Relaxed structures: In0.25Ga0.75As0.25Sb0.75/Al0.0625Ga0.9375Sb on GaSb(001)

Each layer is strained to the substrate's lattice, and an alloy is one quasirandom cell.

A superlattice of the two layers (Al2As8Ga39In7Sb40), relaxed in r2SCAN:
96
Lattice="8.6394 0 0 0 8.6394 0 0 0 36.6356" pbc="T T T"
Ga 4.24 4.353 0.804
In 4.43 8.636 0.792
Ga 0.081 4.354 0.873
In 8.503 8.634 0.898
Sb 6.439 4.314 2.318
As 2.202 4.418 2.257
Sb 2.192 8.544 2.401
As 6.415 0.01 2.509
In 2.265 2.281 3.837
Ga 2.267 6.36 3.84
Ga 6.37 6.527 3.82
Ga 6.377 2.111 3.866
As 4.341 6.449 5.27
Sb 8.619 6.452 5.253
As 4.411 2.161 5.375
Sb 8.559 2.159 5.362
Ga 4.373 4.334 6.672
Ga 4.348 8.597 6.682
Ga 8.593 4.341 6.815
Ga 8.624 8.591 6.813
Sb 2.19 4.386 8.2
Sb 2.192 8.548 8.237
Sb 6.452 4.327 8.309
Sb 6.46 8.626 8.351
Ga 2.177 6.456 9.836
In 2.164 2.157 9.868
Ga 6.463 2.203 9.873
Ga 6.467 6.437 9.857
Sb 4.326 6.405 11.373
Sb 8.635 6.411 11.377
Sb 4.401 2.249 11.496
Sb 8.549 2.242 11.507
Ga 4.262 4.372 13.038
Ga 0.062 4.373 13.076
In 4.444 8.605 13.06
In 8.493 8.602 13.121
As 2.198 4.421 14.45
Sb 6.446 4.348 14.563
Sb 2.181 8.544 14.634
As 6.431 8.622 14.772
In 2.262 2.299 16.046
Ga 6.382 2.121 16.078
Ga 2.27 6.345 16.055
Ga 6.378 6.521 16.11
Sb 0.017 6.434 17.513
As 4.315 6.447 17.518
As 4.411 2.18 17.581
Sb 8.56 2.189 17.578
Ga 4.367 4.328 18.918
Ga 4.317 8.625 18.883
Al 0.019 8.616 19.029
Ga 8.602 4.332 19.088
Sb 2.211 0 20.509
Sb 2.203 4.312 20.487
Sb 6.444 8.613 20.495
Sb 6.441 4.336 20.568
Ga 6.451 2.138 22.037
Ga 2.194 2.165 22.037
Ga 2.194 6.468 22.031
Ga 6.449 6.494 22.077
Sb 0.003 2.156 23.543
Sb 4.321 2.157 23.601
Sb 0.012 6.482 23.552
Sb 4.31 6.481 23.613
Ga 0.005 0.001 25.089
Ga 4.315 0.002 25.128
Ga 0.001 4.318 25.089
Ga 4.32 4.317 25.128
Sb 2.152 0.002 26.639
Sb 6.488 0.001 26.635
Sb 2.154 4.319 26.646
Sb 6.486 4.322 26.641
Ga 2.158 2.154 28.171
Ga 6.48 2.159 28.17
Ga 2.158 6.488 28.174
Ga 6.479 6.484 28.173
Sb 4.317 2.15 29.707
Sb 0 2.156 29.697
Sb 4.319 6.495 29.714
Sb 8.638 6.491 29.704
Ga 0.011 4.32 31.202
Ga 4.303 4.319 31.223
Ga 4.327 0.007 31.279
Al 8.626 0.008 31.268
Sb 6.488 4.313 32.706
Sb 2.157 0.009 32.807
Sb 6.477 0.018 32.848
Sb 2.145 4.324 32.763
Ga 2.143 2.18 34.327
Ga 6.489 2.238 34.335
Ga 6.49 6.416 34.282
Ga 2.145 6.474 34.318
Sb 4.31 2.268 35.832
Sb 4.335 6.397 35.791
Sb 0.003 2.256 35.893
Sb 8.618 6.409 35.851
